Relaxed structures: Pnma CaTiO3(100) on Pm-3m SrTiO3(110)

1 cell of CaTiO3(100) on 2 of SrTiO3(110), with [001] along [1-10]; the film is strained by +2.9% and +2.4% in the plane and −1.8% along its normal. The learned potential PET-MAD placed the film on the substrate, for up to three pairs of terminations. DFT then relaxed up to 6 Å on each side of the interface, with the rest of the substrate held and the rest of the film rigid, and the same atoms of each slab alone.

The interface (14 Ca, 84 O, 14 Sr and 28 Ti atoms), relaxed in r2SCAN+rVV10:
140
Lattice="0 5.5182 0 -7.804 0 0 0 0 50.4" pbc="T T F"
O -5.85 4.438 6.593
O -1.948 4.438 6.593
O -7.802 2.602 7.498
O -3.9 2.602 7.498
Ti -5.852 3.034 7.621
Ti -1.95 3.034 7.621
Sr -7.802 0.075 7.675
Sr -3.901 0.075 7.675
O -5.852 1.203 8.912
O -1.95 1.203 8.912
O -5.854 3.964 9.172
O -1.952 3.964 9.172
Ti -5.851 0.065 10.399
Ti -1.949 0.065 10.399
Sr -7.803 2.793 10.445
Sr -3.901 2.793 10.445
O -3.902 5.502 10.406
O 0 5.502 10.406
O -5.853 1.38 11.791
O -1.951 1.38 11.791
O -5.853 4.139 11.791
O -1.951 4.139 11.791
Sr -3.902 0 13.171
Sr 0 0 13.171
Ti -5.853 2.759 13.171
O -3.902 2.759 13.171
Ti -1.951 2.759 13.171
O 0 2.759 13.171
O -5.853 1.38 14.551
O -1.951 1.38 14.551
O -5.853 4.139 14.551
O -1.951 4.139 14.551
Ti -5.853 0 15.93
O -3.902 0 15.93
Ti -1.951 0 15.93
O 0 0 15.93
Sr -3.902 2.759 15.93
Sr 0 2.759 15.93
O -5.853 1.38 17.31
O -1.951 1.38 17.31
O -5.853 4.139 17.31
O -1.951 4.139 17.31
Sr -3.902 0 18.689
Sr 0 0 18.689
Ti -5.853 2.759 18.689
O -3.902 2.759 18.689
Ti -1.951 2.759 18.689
O 0 2.759 18.689
O -5.822 4.174 20.031
O -1.973 4.175 20.028
O -5.888 1.408 20.097
O -1.909 1.408 20.095
O -3.895 0.097 21.432
Sr -3.917 2.746 21.421
Sr -0.013 2.752 21.446
Ti -5.877 5.503 21.447
Ti -1.971 5.506 21.444
O -7.797 5.427 21.461
O -5.728 4.066 22.744
O -2.059 4.056 22.736
O -5.927 1.327 22.888
O -1.86 1.321 22.883
Sr -3.923 0.006 24.114
Sr -0.025 0.02 24.211
Ti -5.908 2.777 24.215
Ti -1.982 2.772 24.207
O -7.79 2.959 24.178
O -3.884 2.556 24.28
O -5.646 4.262 25.426
O -2.108 4.285 25.407
O -6.066 1.502 25.7
O -1.708 1.508 25.684
Ca -3.957 2.751 26.751
O -7.777 5.126 26.917
Ti -5.942 5.476 26.925
Ti -2.013 5.511 26.915
O -3.865 0.357 26.957
Ca -0.077 2.726 26.974
O -2.246 3.906 28.018
O -5.506 3.939 28.056
O -6.105 1.179 28.426
O -1.643 1.184 28.405
Ca -3.954 5.486 29.41
O -7.776 3.155 29.454
Ti -2.033 2.741 29.555
Ti -5.941 2.777 29.559
Ca -0.034 0.023 29.698
O -3.869 2.343 29.65
O -5.566 4.337 30.691
O -2.238 4.351 30.668
O -6.141 1.586 31.097
O -1.646 1.585 31.095
Ca -3.908 2.769 32.055
O -0.009 5.122 32.136
Ti -5.862 5.512 32.219
Ti -1.96 5.514 32.219
O -3.91 0.383 32.298
Ca -0.009 2.739 32.383
O -5.579 3.915 33.335
O -2.243 3.913 33.335
O -6.148 1.154 33.768
O -1.677 1.157 33.77
Ca -3.912 5.496 34.727
O -0.008 3.142 34.809
Ti -5.861 2.755 34.89
Ti -1.959 2.753 34.89
O -3.911 2.363 34.967
Ca -0.007 0.013 35.055
O -5.579 4.353 36.006
O -2.245 4.351 36.007
O -6.144 1.591 36.44
O -1.676 1.595 36.444
Ca -3.908 2.769 37.399
O -0.009 5.122 37.48
O -3.91 0.383 37.642
Ti -5.862 5.512 37.563
Ti -1.96 5.514 37.562
Ca -0.009 2.739 37.727
O -5.579 3.915 38.679
O -2.243 3.913 38.679
O -6.147 1.145 39.134
O -1.677 1.144 39.136
Ca -3.912 5.454 39.987
O -0.007 3.102 40.18
O -3.909 2.373 40.301
Ti -5.864 2.667 40.277
Ti -1.97 2.664 40.276
Ca -0.011 5.45 40.341
O -5.608 4.458 41.234
O -2.214 4.459 41.233
O -6.051 1.772 41.894
O -1.771 1.771 41.895
Ca -3.913 2.682 42.823
Ti -5.788 5.313 42.821
Ti -2.04 5.315 42.821
O -0.007 5.373 42.757
O -3.91 0.383 43.029
Ca -0.012 2.934 42.986
O -5.763 3.88 43.821
O -2.061 3.884 43.823

The strained slab of Pnma CaTiO3(100) alone (14 Ca, 42 O and 14 Ti atoms), relaxed in r2SCAN+rVV10:
70
Lattice="0 5.5182 0 -7.804 0 0 0 0 32" pbc="T T F"
O -5.962 1.57 7.067
O -1.861 1.571 7.067
Ca -3.912 2.519 7.925
O -0.01 5.079 7.88
Ti -5.941 0.148 8.08
Ti -1.884 0.149 8.081
Ca -0.009 2.773 8.075
O -3.911 0.102 8.159
O -5.688 3.696 8.98
O -2.136 3.696 8.98
O -6.127 1.021 9.659
O -1.697 1.021 9.66
Ca -3.912 0.044 10.569
Ti -5.865 2.818 10.614
Ti -1.957 2.82 10.613
O -0.01 3.097 10.609
O -3.912 2.382 10.681
Ca -0.009 0.017 10.904
O -5.577 4.335 11.739
O -2.247 4.335 11.739
O -6.126 1.56 12.219
O -1.698 1.56 12.22
Ca -3.909 2.771 13.156
O -0.01 5.124 13.237
Ti -5.863 5.514 13.32
Ti -1.961 5.516 13.32
O -3.911 0.385 13.399
Ca -0.01 2.741 13.484
O -5.58 3.917 14.436
O -2.244 3.915 14.436
O -6.149 1.156 14.869
O -1.678 1.159 14.871
Ca -3.912 5.498 15.828
O -0.009 3.144 15.91
Ti -5.862 2.757 15.991
Ti -1.96 2.755 15.991
O -3.912 2.365 16.068
Ca -0.007 0.015 16.156
O -5.58 4.355 17.107
O -2.245 4.354 17.108
O -6.144 1.593 17.541
O -1.677 1.597 17.545
Ca -3.909 2.771 18.5
O -0.01 5.124 18.581
O -3.911 0.385 18.743
Ti -5.863 5.514 18.664
Ti -1.961 5.516 18.663
Ca -0.01 2.741 18.828
O -5.58 3.917 19.78
O -2.244 3.915 19.78
O -6.147 1.147 20.235
O -1.678 1.146 20.237
Ca -3.913 5.456 21.088
O -0.008 3.104 21.281
O -3.91 2.375 21.402
Ti -5.865 2.67 21.378
Ti -1.97 2.666 21.377
Ca -0.012 5.453 21.442
O -5.608 4.46 22.335
O -2.214 4.462 22.334
O -6.052 1.774 22.994
O -1.772 1.773 22.996
Ca -3.914 2.684 23.924
Ti -5.789 5.315 23.922
Ti -2.041 5.317 23.922
O -0.007 5.375 23.858
O -3.911 0.385 24.131
Ca -0.013 2.936 24.087
O -5.764 3.882 24.922
O -2.062 3.886 24.924
